Relaxed structures from a DFT study of Cr on W's site in W (Im-3m)

They can include metastable forms and reference structures, such as a clean host or a free molecule. Learned potentials proposed many of the starting structures, and made any amorphous part.

A periodic cell (CrW215), relaxed in r2SCAN:
216
Lattice="-9.507 9.507 9.507 9.507 -9.507 9.507 9.507 9.507 -9.507" pbc="T T T"
W 7.939 7.939 -7.939
W 6.341 6.341 -6.341
W 9.507 6.344 -6.344
W 6.344 9.507 -6.344
W 4.753 4.753 -4.753
W 7.923 4.755 -4.755
W 11.091 4.755 -4.755
W 4.755 7.923 -4.755
W 7.923 7.923 -4.758
W 4.755 11.091 -4.755
W 3.166 3.166 -3.166
W 6.337 3.169 -3.169
W 9.507 3.169 -3.169
W 12.677 3.169 -3.169
W 3.169 6.337 -3.169
W 6.338 6.338 -3.17
W 9.507 6.339 -3.171
W 3.169 9.507 -3.169
W 6.339 9.507 -3.171
W 3.169 12.677 -3.169
W 1.568 1.568 -1.568
W 4.749 1.584 -1.584
W 7.921 1.584 -1.584
W 11.093 1.584 -1.584
W 14.265 1.584 -1.584
W 1.584 4.749 -1.584
W 4.752 4.752 -1.584
W 7.922 4.753 -1.585
W 11.092 4.753 -1.585
W 1.584 7.921 -1.584
W 4.753 7.922 -1.585
W 7.923 7.923 -1.586
W 1.584 11.093 -1.584
W 4.753 11.092 -1.585
W 1.584 14.265 -1.584
Cr 0 0 0
W 3.153 0 0
W 6.334 0 0
W 9.507 0 0
W 12.68 0 0
W 15.861 0 0
W 0 3.153 0
W 3.163 3.163 0
W 6.336 3.168 0
W 9.507 3.169 0
W 12.678 3.168 0
W 0 6.334 0
W 3.168 6.336 0
W 6.337 6.337 0
W 9.507 6.338 0
W 0 9.507 0
W 3.169 9.507 0
W 6.338 9.507 0
W 0 12.68 0
W 3.168 12.678 0
W 0 15.861 0
W 1.568 -1.568 1.568
W 4.749 -1.584 1.584
W 7.921 -1.584 1.584
W 11.093 -1.584 1.584
W 14.265 -1.584 1.584
W -1.568 1.568 1.568
W 1.568 1.568 1.568
W 4.749 1.584 1.584
W 7.921 1.584 1.584
W 11.093 1.584 1.584
W 14.265 1.584 1.584
W -1.584 4.749 1.584
W 1.584 4.749 1.584
W 4.752 4.752 1.584
W 7.922 4.753 1.585
W 11.092 4.753 1.585
W -1.584 7.921 1.584
W 1.584 7.921 1.584
W 4.753 7.922 1.585
W 7.923 7.923 1.586
W -1.584 11.093 1.584
W 1.584 11.093 1.584
W 4.753 11.092 1.585
W -1.584 14.265 1.584
W 1.584 14.265 1.584
W 3.166 -3.166 3.166
W 6.337 -3.169 3.169
W 9.507 -3.169 3.169
W 12.677 -3.169 3.169
W 0 0 3.153
W 3.163 0 3.163
W 6.336 0 3.168
W 9.507 0 3.169
W 12.678 0 3.168
W -3.166 3.166 3.166
W 0 3.163 3.163
W 3.166 3.166 3.166
W 6.337 3.169 3.169
W 9.507 3.169 3.169
W 12.677 3.169 3.169
W -3.169 6.337 3.169
W 0 6.336 3.168
W 3.169 6.337 3.169
W 6.338 6.338 3.17
W 9.507 6.339 3.171
W -3.169 9.507 3.169
W 0 9.507 3.169
W 3.169 9.507 3.169
W 6.339 9.507 3.171
W -3.169 12.677 3.169
W 0 12.678 3.168
W 3.169 12.677 3.169
W 1.584 -1.584 4.749
W -1.584 1.584 4.749
W 1.584 1.584 4.749
W 4.753 -4.753 4.753
W 7.923 -4.755 4.755
W 11.091 -4.755 4.755
W 4.752 -1.584 4.752
W 7.922 -1.585 4.753
W 11.092 -1.585 4.753
W 4.752 1.584 4.752
W 7.922 1.585 4.753
W 11.092 1.585 4.753
W -4.753 4.753 4.753
W -1.584 4.752 4.752
W 1.584 4.752 4.752
W 4.753 4.753 4.753
W 7.923 4.755 4.755
W 11.091 4.755 4.755
W -4.755 7.923 4.755
W -1.585 7.922 4.753
W 1.585 7.922 4.753
W 4.755 7.923 4.755
W 7.923 7.923 4.758
W -4.755 11.091 4.755
W -1.585 11.092 4.753
W 1.585 11.092 4.753
W 4.755 11.091 4.755
W 6.341 -6.341 6.341
W 9.507 -6.344 6.344
W 3.169 -3.169 6.337
W 6.338 -3.17 6.338
W 9.507 -3.171 6.339
W 0 0 6.334
W 3.168 0 6.336
W 6.337 0 6.337
W 9.507 0 6.338
W -3.169 3.169 6.337
W 0 3.168 6.336
W 3.169 3.169 6.337
W 6.338 3.17 6.338
W 9.507 3.171 6.339
W -6.341 6.341 6.341
W -3.17 6.338 6.338
W 0 6.337 6.337
W 3.17 6.338 6.338
W 6.341 6.341 6.341
W 9.507 6.344 6.344
W -6.344 9.507 6.344
W -3.171 9.507 6.339
W 0 9.507 6.338
W 3.171 9.507 6.339
W 6.344 9.507 6.344
W 7.939 -7.939 7.939
W 4.755 -4.755 7.923
W 7.923 -4.758 7.923
W 1.584 -1.584 7.921
W 4.753 -1.585 7.922
W 7.923 -1.586 7.923
W -1.584 1.584 7.921
W 1.584 1.584 7.921
W 4.753 1.585 7.922
W 7.923 1.586 7.923
W -4.755 4.755 7.923
W -1.585 4.753 7.922
W 1.585 4.753 7.922
W 4.755 4.755 7.923
W 7.923 4.758 7.923
W -7.939 7.939 7.939
W -4.758 7.923 7.923
W -1.586 7.923 7.923
W 1.586 7.923 7.923
W 4.758 7.923 7.923
W 7.939 7.939 7.939
W 6.344 -6.344 9.507
W 3.169 -3.169 9.507
W 6.339 -3.171 9.507
W 0 0 9.507
W 3.169 0 9.507
W 6.338 0 9.507
W -3.169 3.169 9.507
W 0 3.169 9.507
W 3.169 3.169 9.507
W 6.339 3.171 9.507
W -6.344 6.344 9.507
W -3.171 6.339 9.507
W 0 6.338 9.507
W 3.171 6.339 9.507
W 6.344 6.344 9.507
W 4.755 -4.755 11.091
W 1.584 -1.584 11.093
W 4.753 -1.585 11.092
W -1.584 1.584 11.093
W 1.584 1.584 11.093
W 4.753 1.585 11.092
W -4.755 4.755 11.091
W -1.585 4.753 11.092
W 1.585 4.753 11.092
W 4.755 4.755 11.091
W 3.169 -3.169 12.677
W 0 0 12.68
W 3.168 0 12.678
W -3.169 3.169 12.677
W 0 3.168 12.678
W 3.169 3.169 12.677
W 1.584 -1.584 14.265
W -1.584 1.584 14.265
W 1.584 1.584 14.265
W 0 0 15.861
